Relaxed structures: amorphous SiO2/HfO2 with an oxide layer of 50% Tc and 50% Zr

Each slab has the added oxide between SiO2 below and HfO2 above. Learned potentials melted, quenched and relaxed it. DFT then relaxed only its middle, for up to 12 steps.

A slab (Hf24O118Si24Tc4Zr4), relaxed in r2SCAN:
174
Lattice="10.5 0 0 0 10.5 0 0 0 31" pbc="T T F"
O 7.251 0.693 5.379
O 0.292 7.362 5.41
O 4.544 0.043 5.463
O 1.915 9.595 5.534
O 9.718 9.804 5.495
O 3.735 7.748 5.604
O 0.119 4.393 5.827
O 5.562 2.706 5.853
Si 5.759 1.071 6.016
Si 0.486 8.895 5.979
Si 3.477 9.357 5.985
Si 8.717 0.44 6.111
O 9.642 1.796 6.109
O 4.323 5.068 6.109
Si 0.344 5.976 6.306
Si 3.5 6.407 6.566
Si 5.507 4.121 6.725
Si 10.071 3.192 6.822
O 1.92 6.02 6.784
O 6.832 5.11 6.856
O 9.479 6.137 7.236
O 5.866 0.78 7.612
O 8.721 3.647 7.586
O 0.529 8.757 7.613
O 3.595 9.379 7.613
O 8.28 10.356 7.582
Si 8.234 5.179 7.723
O 0.654 3.058 8.038
O 4.152 6.838 7.993
O 6.113 8.684 7.999
O 5.189 3.599 8.233
Si 6.819 10.139 8.266
Si 4.563 8.34 8.417
O 0.574 0.648 8.609
Si 0.458 9.596 8.985
Si 0.212 2.062 9.291
O 8.189 5.282 9.339
O 7.058 0.286 9.775
O 9.14 2.056 9.79
Si 5.379 3.973 9.777
O 9.593 9.347 9.823
O 5.813 5.542 9.924
O 7.596 7.663 9.909
O 4.549 8.558 9.997
O 1.607 9.074 10.04
O 6.542 2.938 10.226
Si 7.238 6.129 10.325
Si 7.632 1.708 10.393
O 1.232 2.187 10.54
O 4.003 4.033 10.648
Si 8.971 8.139 10.646
O 9.949 6.828 10.716
O 1.786 5.513 11.073
Si 4.429 8.155 11.549
Si 3.302 5.178 11.587
O 4.053 6.602 11.659
Si 1.712 9.13 11.677
Si 0.571 6.326 11.787
O 7.703 1.655 12.007
O 7.324 6.195 11.976
Si 1.201 1.618 12.065
O 8.492 8.549 12.142
O 3.269 9.125 12.139
O 0.953 10.498 12.129
O 1.083 7.778 12.368
O 5.812 8.376 12.366
O 10.486 2.474 12.72
Si 7.239 7.674 12.729
O 2.543 1.902 12.898
O 10.437 5.284 12.871
O 3.298 4.636 13.105
Si 10.332 3.822 13.633
Zr 7.416 2.208 13.869
O 8.823 3.637 14.206
O 5.454 2.684 14.274
Zr 2.994 3.171 14.331
O 7.415 7.694 14.338
O 7.647 0.27 14.4
O 1.071 3.735 14.707
O 3.889 7.693 15.336
Zr 7.491 9.3 15.525
O 0.92 6.86 15.584
O 3.588 1.396 15.868
O 7.308 2.363 16.085
O 3.904 4.057 16.111
Hf 5.313 2.551 16.281
O 5.588 9.629 16.302
O 9.456 5.082 16.546
Tc 4.668 8.108 16.744
Tc 0.446 5.941 16.893
O 6.055 7.141 16.914
O 8.822 9.64 16.964
O 1.112 0.33 17.208
O 1.698 4.916 17.416
Zr 8.172 3.646 17.458
Hf 2.976 0.598 17.572
O 6.037 4.095 17.554
O 9.494 2.161 17.781
O 3.71 6.726 17.917
O 3.629 9.203 17.87
Hf 4.068 4.652 18.029
Hf 9.88 0.295 18.075
O 4.248 2.203 18.236
O 0.083 7.025 18.205
O 7.208 2.085 18.662
O 8.637 4.575 19.275
O 2.861 3.939 19.563
O 0.64 9.24 19.56
O 2.424 0.825 19.673
O 5.059 5.527 19.687
O 8.546 0.206 19.851
Hf 3.95 7.251 19.94
O 5.529 8.31 19.913
O 5.569 0.585 20.038
O 1.78 6.595 20.066
O 9.083 7.501 20.21
Tc 7.189 1.585 20.287
Hf 3.859 2.152 20.31
Tc 0.293 7.612 20.297
O 5.803 2.899 20.746
O 8.229 2.729 21.058
O 0.32 3.654 21.228
Hf 9.05 4.691 21.171
O 3.383 8.791 21.218
Hf 1.969 4.659 21.341
Hf 5.427 9.581 21.438
Hf 1.908 10.235 21.366
Hf 5.384 4.74 21.485
Hf 8.834 9.602 21.593
O 0.092 6.079 21.722
O 3.572 3.479 21.849
O 7.213 5.492 21.846
O 3.757 6.097 21.814
O 0.386 8.551 21.841
O 0.119 0.543 21.892
O 7.191 0.571 21.946
O 3.66 0.757 21.92
O 7.199 8.621 21.855
O 1.928 4.791 23.557
O 5.428 4.789 23.555
O 8.925 4.791 23.558
O 1.929 10.041 23.554
O 5.426 10.038 23.555
O 8.925 10.041 23.552
O 1.928 2.068 23.75
O 5.427 2.065 23.75
O 8.926 2.067 23.749
O 1.926 7.316 23.748
O 5.427 7.313 23.749
O 8.926 7.316 23.749
Hf 0.177 0.953 24.036
Hf 3.676 0.95 24.041
Hf 7.176 0.95 24.04
Hf 0.176 6.201 24.041
Hf 3.675 6.2 24.038
Hf 7.176 6.2 24.04
Hf 1.928 3.536 25.14
Hf 5.428 3.535 25.138
Hf 8.927 3.536 25.14
Hf 1.928 8.786 25.137
Hf 5.427 8.784 25.139
Hf 8.927 8.786 25.136
O 0.177 4.829 25.513
O 3.678 4.827 25.511
O 7.174 4.827 25.512
O 0.176 10.079 25.506
O 3.676 10.077 25.512
O 7.177 10.077 25.511
O 0.177 2.388 25.564
O 3.677 2.386 25.567
O 7.177 2.386 25.566
O 0.177 7.639 25.564
O 3.676 7.636 25.563
O 7.177 7.636 25.565

A slab (Hf24O118Si24Tc4Zr4), relaxed in r2SCAN:
174
Lattice="10.5 0 0 0 10.5 0 0 0 31" pbc="T T F"
O 6.674 5.241 5.316
O 9.338 4.465 5.457
O 8.583 6.984 5.545
O 5.724 2.921 5.56
O 5.652 0.36 5.69
O 0.932 2.723 5.833
O 3.814 4.537 5.771
O 0.122 8.522 5.788
O 7.84 9.416 5.784
Si 8.158 5.497 5.946
O 5.369 8.294 5.936
O 1.144 0.239 6.031
Si 5.435 4.437 6.015
O 3.397 1.702 6.123
O 3.029 6.829 6.152
Si 9.041 8.372 6.202
Si 5.002 1.686 6.306
Si 6.322 9.556 6.35
Si 0.051 3.935 6.41
Si 1.845 1.586 6.533
O 1.177 5.092 6.633
Si 1.333 9.261 6.634
Si 2.759 5.348 6.734
O 2.973 9.179 6.677
Si 4.019 7.942 6.768
O 5.596 4.886 7.577
O 8.157 5.403 7.573
O 9.838 3.473 7.805
O 8.956 8.503 7.824
O 5.412 1.902 7.851
O 6.14 9.698 7.968
O 1.737 1.59 8.153
O 4.577 7.365 8.204
O 0.969 8.95 8.191
O 3.217 5.222 8.316
Si 8.679 4.283 8.623
Si 4.744 5.787 8.63
Si 9.995 9.21 8.836
O 9.903 0.354 8.886
O 7.448 3.324 9.082
Si 6.352 2.071 9.225
Si 0.68 1.307 9.417
Si 6.348 9.677 9.514
O 7.071 0.645 9.697
O 9.171 5.209 9.858
O 7.015 8.262 10.035
O 0.062 2.65 10.136
O 5.397 5.967 10.096
O 4.856 9.665 10.141
O 9.825 8.432 10.205
O 5.388 2.331 10.52
O 1.461 0.604 10.692
Si 6.314 7.063 10.928
O 1.624 7.136 11.107
Si 8.869 5.461 11.43
Si 0.184 7.806 11.389
Si 0.199 3.36 11.608
O 1.342 4.479 11.65
O 7.372 6.056 11.654
Si 4.678 9.342 11.715
Si 4.898 1.77 11.98
O 3.28 1.909 12.016
O 5.479 7.937 12.031
O 3.152 9.085 12.033
O 9.265 4.024 12.096
O 9.833 6.595 12.078
Si 1.854 1.167 12.204
O 5.264 0.212 12.39
O 0.415 9.002 12.436
O 0.678 2.203 12.645
Zr 2.139 6.002 12.662
O 4.011 5.44 13.013
O 5.533 2.709 13.131
Si 1.907 9.066 13.095
O 1.953 0.152 13.493
O 2.081 7.696 13.916
Zr 5.079 4.323 14.143
O 1.135 4.955 14.349
O 3.195 3.092 14.736
O 7.045 4.973 14.661
O 8.656 7.121 15.21
Tc 1.726 3.715 15.413
O 10.325 9.538 15.486
O 0.662 2.46 15.695
Tc 8.131 5.669 15.853
O 9.431 4.622 16.011
O 4.76 4.826 16.038
O 5.883 7.566 16.037
O 4.053 9.543 16.737
O 2.192 4.42 16.922
O 0.009 7.28 17.004
Tc 10.454 8.964 17.044
O 5.557 2.346 17.118
O 3.594 6.972 17.266
Tc 4.898 8.048 17.291
O 7.458 5.87 17.48
Zr 4.422 3.895 17.68
O 1.454 9.585 17.732
Hf 4.71 0.72 17.819
O 9.079 9.549 17.977
O 6.107 9.606 17.984
O 3.208 2.263 18.159
O 5.585 7.332 18.924
O 5.859 4.221 19.303
O 3.61 0.187 19.46
O 5.977 1.086 19.475
O 0.766 4.429 19.522
O 3.302 4.568 19.495
Hf 7.442 9.771 19.499
O 0.961 0.944 19.633
O 8.511 1.048 19.602
O 8.414 4.333 19.607
Hf 7.212 6.039 19.647
O 0.607 7.787 19.578
Hf 1.92 2.739 19.745
O 3.131 7.829 19.694
O 8.175 7.825 19.665
Zr 1.873 9.537 19.856
Hf 7.227 2.663 19.981
Hf 1.852 6.158 19.974
O 5.823 9.457 20.911
Hf 4.598 7.831 21.033
Hf 4.673 0.724 21.093
Hf 9.943 0.905 21.091
Hf 4.612 4.364 21.07
Hf 9.854 4.391 21.089
O 5.769 6.094 21.14
Hf 9.718 7.871 21.086
O 3.238 2.533 21.31
O 0.484 2.686 21.334
O 0.474 9.604 21.333
O 5.777 2.658 21.401
O 0.483 6.119 21.433
O 8.449 6.09 21.479
O 8.49 9.666 21.454
O 8.475 2.642 21.577
O 3.213 6.056 21.552
O 3.28 9.592 21.601
O 4.368 0.844 23.189
O 9.619 0.852 23.194
O 4.362 4.347 23.184
O 9.613 4.361 23.19
O 4.369 7.842 23.192
O 9.621 7.867 23.201
O 1.838 0.851 23.386
O 7.088 0.851 23.389
O 1.833 4.35 23.377
O 7.085 4.356 23.384
O 1.839 7.853 23.389
O 7.091 7.855 23.396
Hf 2.949 2.601 23.666
Hf 8.198 2.606 23.67
Hf 2.953 6.099 23.667
Hf 8.203 6.105 23.68
Hf 2.954 9.601 23.672
Hf 8.207 9.605 23.684
Hf 5.614 0.849 24.777
Hf 0.365 0.854 24.778
Hf 5.611 4.349 24.772
Hf 0.365 4.354 24.774
Hf 5.616 7.848 24.78
Hf 0.371 7.855 24.784
O 4.313 2.6 25.143
O 9.564 2.613 25.144
O 4.318 6.093 25.146
O 4.319 9.597 25.15
O 1.508 2.605 25.196
O 6.756 2.602 25.195
O 1.515 6.1 25.195
O 6.761 6.098 25.205
O 9.572 6.109 25.154
O 1.514 9.606 25.201
O 6.76 9.602 25.207
O 9.57 9.613 25.165

A slab (Hf24O118Si24Tc4Zr4), relaxed in r2SCAN:
174
Lattice="10.5 0 0 0 10.5 0 0 0 31" pbc="T T F"
O 9.456 5.36 5.4
O 6.75 5.894 5.421
O 4.896 7.964 5.395
O 4.37 0.25 5.696
O 0.571 7.324 5.696
O 1.628 4.806 5.782
O 2.514 9.02 5.797
O 4.18 5.397 5.854
Si 5.356 6.507 6.014
O 3.513 2.834 6.141
Si 0.357 5.767 6.135
Si 4.083 9.208 6.12
O 0.042 10.028 6.15
O 6.089 2.103 6.162
Si 8.049 5.33 6.226
Si 1.043 8.726 6.356
Si 4.574 1.642 6.514
Si 3.06 4.377 6.454
O 7.927 3.803 6.735
O 8.487 1.21 6.932
Si 7.349 2.369 7.143
Si 9.803 0.37 7.354
O 8.207 6.273 7.547
O 5.62 6.753 7.597
O 4.476 9.098 7.701
O 0.142 5.611 7.756
O 1.114 8.47 7.948
O 4.504 1.344 8.118
O 0.369 1.413 8.058
O 2.906 4.525 8.078
Si 4.758 7.742 8.534
O 9.441 9.755 8.483
O 6.78 2.412 8.679
Si 9.351 6.058 8.661
O 3.315 7.041 8.701
Si 0.017 8.71 9.106
Si 5.475 1.704 9.321
Si 2.972 5.591 9.284
O 9.588 7.434 9.416
Si 0.644 1.669 9.673
O 1.052 3.22 9.659
O 9.477 4.948 9.908
O 5.374 8.098 9.971
O 1.585 5.685 10.115
O 5.887 0.416 10.179
O 1.879 0.796 10.3
O 4.712 2.713 10.321
O 4.189 5.248 10.265
Si 0.517 4.513 10.429
O 0.699 9.06 10.513
O 9.866 1.461 10.652
O 6.711 5.796 11.034
O 3.265 9.163 11.184
Si 1.844 9.946 11.244
Si 4.683 8.428 11.421
Si 5.175 5.635 11.48
Si 6.257 0.312 11.755
O 7.829 0.428 11.926
Si 4.732 2.825 11.913
Si 8.925 1.638 11.99
O 8.219 3.084 11.958
O 0.559 4.138 12.006
Zr 8.14 5.079 12.211
O 4.581 6.988 12.18
O 5.665 9.402 12.264
O 5.134 4.29 12.432
O 5.528 1.565 12.531
O 3.171 2.67 12.501
O 9.794 6.264 12.512
O 1.496 10.224 12.796
Si 0.277 5.206 13.242
O 9.668 1.302 13.38
O 7.237 5.392 13.902
O 1.639 5.618 13.98
O 9.767 4.397 14.243
Tc 2.924 2.495 14.286
Zr 0.314 0.073 14.41
O 1.259 2.302 14.592
O 3.721 1.105 14.738
O 9.933 8.886 14.937
O 3.525 3.858 15.133
O 7.26 2.964 15.208
Hf 8.323 4.915 15.472
Zr 2.337 5.79 15.857
O 6.683 0.5 16.118
O 9.119 6.597 16.07
O 4.321 6.842 16.096
O 1.089 0.206 16.233
Si 10.126 7.856 16.164
O 9.239 1.021 16.261
O 1.172 7.324 16.253
Tc 7.69 1.817 16.43
O 1.253 4.532 16.798
O 3.877 9.96 16.756
O 8.951 3.579 16.949
O 6.485 5.378 16.911
O 4.732 2.073 17
Tc 5.069 6.136 17.524
O 9.915 8.612 17.631
Tc 4.389 0.641 17.809
O 3.714 5.085 17.761
Zr 0.142 0.2 17.919
O 7.2 2.206 18.079
Hf 10.448 3.96 18.208
O 5.299 7.615 18.493
O 0.718 2.017 18.574
O 5.683 10.497 18.831
O 3.124 1.046 18.948
O 9.862 5.794 18.957
O 1.318 9.604 19.144
Hf 0.118 7.67 19.396
O 8.956 0.308 19.548
O 5.511 5.441 19.532
O 1.337 4.068 19.811
O 1.958 7.001 19.795
O 9.208 3.539 19.885
Hf 7.752 2.185 20.062
O 8.763 7.635 20.244
Hf 2.053 2.247 20.276
O 5.629 2.242 20.284
Hf 5.421 7.38 20.587
Hf 8.777 5.405 20.796
O 3.996 8.979 20.821
Hf 5.341 0.162 20.935
O 6.619 8.989 20.918
Hf 2.07 5.443 20.983
Hf 8.652 9.51 21.047
O 3.376 3.659 21.086
Hf 5.349 4.193 21.087
Hf 2.006 9.702 21.053
O 0.18 8.857 21.248
O 0.834 1.066 21.288
O 7.324 3.799 21.271
O 7.317 0.81 21.532
O 3.481 0.912 21.482
O 0.13 5.996 21.521
O 3.947 6.231 21.527
O 6.972 6.311 21.516
O 1.942 4.985 23.125
O 5.449 4.985 23.126
O 8.943 4.982 23.128
O 1.942 10.234 23.124
O 5.452 10.234 23.126
O 8.943 10.233 23.129
O 1.942 2.258 23.317
O 5.444 2.26 23.319
O 8.941 2.257 23.325
O 1.944 7.509 23.316
O 5.446 7.509 23.32
O 8.944 7.508 23.322
Hf 0.192 1.143 23.611
Hf 3.694 1.145 23.608
Hf 7.193 1.142 23.613
Hf 0.193 6.394 23.61
Hf 3.695 6.395 23.608
Hf 7.195 6.393 23.612
Hf 1.943 3.729 24.706
Hf 5.444 3.729 24.709
Hf 8.943 3.728 24.711
Hf 1.946 8.979 24.707
Hf 5.447 8.979 24.709
Hf 8.946 8.978 24.711
O 0.194 2.58 25.136
O 3.692 2.581 25.132
O 7.191 2.578 25.139
O 0.192 5.021 25.082
O 3.693 5.021 25.078
O 7.193 5.019 25.085
O 0.197 7.83 25.134
O 3.695 7.831 25.134
O 7.195 7.828 25.138
O 0.194 10.271 25.084
O 3.695 10.271 25.077
O 7.194 10.269 25.087

A slab (Hf24O118Si24Tc4Zr4), relaxed in r2SCAN:
174
Lattice="10.5 0 0 0 10.5 0 0 0 31" pbc="T T F"
O 3.771 7.743 5.304
O 9.585 5.311 5.407
O 9.465 2.635 5.53
O 9.933 0.17 5.582
O 1.26 6.575 5.581
O 5.697 9.625 5.584
O 1.648 9.165 5.682
O 7.476 1.032 5.945
Si 2.315 7.725 6
O 9.752 8.157 5.96
Si 10.224 6.617 6.146
O 6.062 6.858 6.075
Si 5.131 8.196 6.091
Si 9.016 1.282 6.298
O 4.958 1.707 6.281
Si 9.757 3.975 6.336
Si 0.182 9.459 6.298
Si 6.038 0.501 6.407
O 5.662 4.224 6.649
O 0.708 3.971 7.053
Si 4.71 3.021 7.219
O 3.136 3.356 7.247
Si 5.891 5.716 7.249
O 8.655 4.036 7.524
O 2.402 7.455 7.61
O 9.818 6.382 7.717
O 4.741 8.423 7.662
O 9.345 1.273 7.919
O 0.458 9.829 7.874
O 6.136 0.165 7.967
Si 1.774 3.389 8.118
O 4.539 5.926 8.141
O 7.151 5.95 8.238
Si 8.667 5.42 8.358
Si 3.788 7.325 8.417
O 1.317 1.88 8.549
Si 0.189 0.711 8.707
O 5.104 2.772 8.763
O 1.993 4.501 9.28
Si 6.037 10.422 9.572
O 9.12 5.134 9.895
O 3.235 7.011 9.914
O 7.275 9.484 10.014
O 4.651 9.745 10.138
O 9.095 7.667 10.236
O 0.049 0.37 10.294
Si 5.113 2.514 10.313
Si 2.294 5.717 10.328
O 6.18 1.305 10.419
O 3.59 2.07 10.681
O 0.871 6.345 10.739
Si 9.779 6.297 10.815
Si 7.738 8.241 10.901
O 6.568 7.145 11.184
O 2.221 9.627 11.154
O 5.393 3.785 11.279
Si 3.808 9.605 11.546
Si 0.988 0.088 11.596
O 3.008 5.032 11.588
O 1.585 1.475 12.216
Si 3.175 1.762 12.227
Si 4.248 4.332 12.338
O 9.345 6.203 12.373
O 4.294 8.335 12.374
O 8.148 8.602 12.471
O 3.998 0.396 12.561
O 7.099 0.73 12.745
O 0.192 9.91 12.832
Zr 5.756 7.158 13.001
O 3.658 3.019 13.121
O 4.923 5.42 13.295
Si 8.716 7.299 13.383
O 7.415 6.753 14.125
Tc 7.158 0.131 14.289
O 0.685 4.925 14.321
O 9.842 7.943 14.344
Si 10.295 9.493 14.335
O 6.135 9.268 14.377
O 8.895 10.37 14.675
O 3 8.959 14.767
O 6.651 1.44 15.302
O 2.725 1.098 15.442
O 0.721 9.803 15.585
Tc 0.846 4.952 15.997
Tc 2.688 10.029 16.016
O 2.364 4.36 16.42
O 0.665 6.676 16.577
O 10.143 3.976 16.677
O 5.114 5.642 16.651
O 4.218 9.872 16.946
O 7.164 3.852 17.233
O 7.391 10.032 17.17
Zr 7.354 1.533 17.437
O 7.527 6.702 17.45
Tc 6.44 5.38 17.632
O 1.921 9.598 17.749
Zr 0.674 7.848 18.195
O 8.955 1.48 18.534
O 5.874 1.555 18.582
Hf 7.406 8.823 18.696
O 2.601 7.465 18.863
O 5.521 8.095 18.908
O 9.283 8.152 18.913
Hf 3.776 9.125 18.858
O 5.967 5.381 19.309
O 0.486 6.307 19.48
O 4.073 0.066 20.195
O 7.326 10.219 20.173
Zr 9.156 1.666 20.484
O 0.199 2.833 20.525
O 4.231 2.882 20.533
Hf 5.563 1.483 20.565
O 0.709 8.582 20.569
O 7.38 2.615 20.683
O 7.448 7.648 20.697
Hf 9.502 6.938 20.808
O 3.861 8.199 20.829
Hf 5.463 6.87 20.894
Hf 2.091 6.956 20.854
O 3.628 5.688 21.082
O 8.785 5.165 21.329
O 9.338 0.109 21.844
O 0.683 5.938 21.899
Hf 0.364 3.981 22.115
Hf 4.059 3.988 22.092
O 5.904 5.298 22.057
Hf 7.441 9.336 22.052
O 5.751 0.117 22.21
Hf 7.415 3.972 22.192
Hf 3.889 9.685 22.212
O 2.196 0.223 22.272
Hf 0.591 9.618 22.271
O 2.197 3.29 22.612
O 5.745 8.082 22.585
O 9.252 8.106 22.559
O 5.702 2.794 22.673
O 9.182 2.884 22.682
O 2.193 8.126 22.677
O 0.456 4.05 24.293
O 3.962 4.049 24.286
O 7.46 4.05 24.289
O 0.461 9.3 24.303
O 3.963 9.301 24.303
O 7.464 9.303 24.304
O 0.46 1.523 24.49
O 3.961 1.521 24.489
O 7.461 1.522 24.497
O 0.462 6.774 24.49
O 3.962 6.775 24.486
O 7.461 6.777 24.491
Hf 2.211 2.639 24.773
Hf 5.71 2.637 24.774
Hf 9.21 2.64 24.779
Hf 2.212 7.891 24.784
Hf 5.711 7.892 24.783
Hf 9.212 7.893 24.785
Hf 0.461 0.056 25.885
Hf 3.96 0.056 25.886
Hf 7.461 0.054 25.889
Hf 0.46 5.303 25.877
Hf 3.961 5.302 25.871
Hf 7.459 5.301 25.875
O 2.212 4.01 26.242
O 5.709 4.008 26.244
O 9.207 4.01 26.25
O 2.21 1.206 26.307
O 5.707 1.203 26.311
O 9.212 1.205 26.311
O 5.708 6.449 26.304
O 9.21 6.45 26.305
O 2.212 6.45 26.304
O 2.211 9.262 26.257
O 5.712 9.26 26.259
O 9.213 9.262 26.26

A slab (Hf24O118Si24Tc4Zr4), relaxed in r2SCAN:
174
Lattice="10.5 0 0 0 10.5 0 0 0 31" pbc="T T F"
O 0.125 0.099 5.342
O 0.422 7.996 5.4
O 2.744 9.601 5.549
O 8.546 9.056 5.646
O 8.246 1.367 5.767
Si 1.164 9.407 5.808
O 8.871 6.288 5.909
Si 9.131 0.048 6.049
O 7.656 3.997 5.951
Si 9.46 7.758 6.13
O 4.395 0.877 6.499
O 6.388 6.367 6.486
O 4.925 8.612 6.564
Si 7.702 5.45 6.685
Si 3.871 9.848 6.734
Si 7.792 2.586 6.756
O 3.899 6.18 7.206
Si 5.206 7.167 7.247
O 3.931 3.467 7.31
O 6.352 2.299 7.41
O 1.158 9.436 7.42
Si 4.771 2.083 7.542
O 9.299 10.493 7.678
O 9.624 7.905 7.765
O 8.867 2.793 7.967
Si 3.706 4.853 8.142
Si 10.282 9.322 8.226
O 7.91 5.144 8.291
O 3.472 9.816 8.322
O 2.251 5.004 8.841
O 5.641 7.363 8.812
O 4.45 1.598 9.055
Si 8.786 3.986 9.078
O 10.288 4.442 9.343
O 4.889 4.897 9.254
Si 3.789 0.238 9.635
O 0.066 9.261 9.825
Si 1.072 5.187 9.938
Si 5.22 6.321 9.957
O 0.738 6.75 10.086
O 8.107 3.615 10.443
O 2.443 0.595 10.47
O 4.86 10.119 10.712
O 3.877 6.634 10.816
Si 0.728 8.168 10.841
O 6.451 6.181 10.989
O 2.277 8.534 11.221
O 1.34 4.609 11.43
O 7.383 1.402 11.551
Si 7.405 2.99 11.712
O 5.99 3.745 11.897
Si 3.309 7.561 12.023
Si 2.249 0.828 12.077
O 2.377 2.412 12.28
Si 6.122 5.303 12.286
O 0 8.082 12.286
Si 4.805 9.953 12.34
O 8.404 9.525 12.475
O 4.571 8.376 12.642
O 0.879 0.227 12.706
Si 1.504 3.663 12.734
Si 7.603 0.362 12.776
O 3.508 0.221 12.892
O 8.148 3.447 13.065
O 4.798 5.685 13.121
O 6.092 10.454 13.174
O 2.436 6.962 13.259
O 0.137 3.066 13.353
O 7.103 5.837 13.514
Zr 10.082 9.508 13.532
O 8.772 1.101 13.763
O 2.279 4.451 13.916
Si 9.216 2.702 14.016
Si 2.531 5.924 14.497
Tc 5.771 6.174 14.779
O 4.011 6.191 15.223
O 6.204 7.695 15.314
O 0.605 8.793 15.388
O 8.416 9.66 15.427
O 6.131 1.484 15.496
O 9.143 3.094 15.548
O 1.648 6.16 15.826
O 3.407 1.144 15.91
O 6.197 4.946 15.879
O 3.168 8.362 16.435
Tc 4.941 0.991 16.593
Tc 1.532 8.436 16.859
O 10.004 0.805 16.985
Tc 8.857 10.074 17.05
O 3.68 4.025 17.137
O 5.168 9.785 17.102
O 9.033 5.742 17.277
Hf 9.123 3.836 17.404
Hf 2.23 5.151 17.679
O 9.565 8.625 17.677
O 1.555 9.835 17.861
O 5.055 1.985 17.957
O 7.148 3.69 17.968
O 0.719 3.8 17.965
Zr 5.37 4.742 18.001
O 3.913 6.328 18.042
O 7.596 0.068 18.13
O 6.385 6.748 18.103
O 1.295 7.189 18.074
Zr 4.822 8.076 18.253
Hf 8.349 6.791 18.853
O 9.185 2.871 19.274
Hf 0.717 2.794 19.809
O 2.477 5.175 19.824
O 10.075 6.341 19.834
O 3.179 8.443 19.78
O 5.66 8.873 19.81
O 2.952 1.538 19.948
O 5.309 4.246 19.949
O 8.248 8.571 19.923
O 7.876 5.269 20.014
O 0.352 0.909 20.105
Hf 7.306 3.317 20.107
Hf 1.931 10.284 20.092
O 6.178 1.634 20.48
Zr 1.431 6.933 20.509
Hf 6.996 10.215 20.516
O 0.629 8.826 20.604
O 0.395 3.895 21.302
Hf 4.038 5.127 21.389
O 5.318 6.663 21.361
Hf 4.282 1.438 21.514
Hf 4.442 8.395 21.55
Hf 9.366 5.189 21.597
Hf 9.41 8.388 21.636
O 8.041 3.539 21.927
O 5.497 10.163 21.868
O 2.936 10.281 21.883
O 3.506 3.256 21.984
O 2.908 6.829 21.972
O 8.277 10.112 21.986
O 0.285 6.749 22.116
O 8.205 6.853 22.086
O 4.146 1.542 23.664
O 9.398 1.544 23.675
O 4.146 5.05 23.669
O 9.397 5.046 23.677
O 4.145 8.542 23.666
O 9.398 8.541 23.676
O 1.619 1.542 23.862
O 6.87 1.544 23.866
O 1.616 5.046 23.856
O 6.871 5.044 23.866
O 1.615 8.54 23.862
O 6.87 8.544 23.868
Hf 2.735 3.295 24.144
Hf 2.736 6.794 24.148
Hf 2.733 10.292 24.146
Hf 7.988 3.293 24.156
Hf 7.988 6.796 24.16
Hf 7.986 10.294 24.158
Hf 0.153 1.542 25.257
Hf 5.396 1.542 25.25
Hf 0.154 5.043 25.257
Hf 5.4 5.044 25.253
Hf 0.151 8.541 25.26
Hf 5.395 8.543 25.254
O 4.103 3.295 25.618
O 9.357 3.294 25.631
O 4.101 6.802 25.627
O 9.355 6.799 25.636
O 4.103 10.295 25.619
O 9.359 10.295 25.629
O 1.3 3.296 25.673
O 6.544 3.293 25.677
O 1.3 6.789 25.68
O 6.543 6.792 25.681
O 1.301 10.29 25.679
O 6.544 10.294 25.682
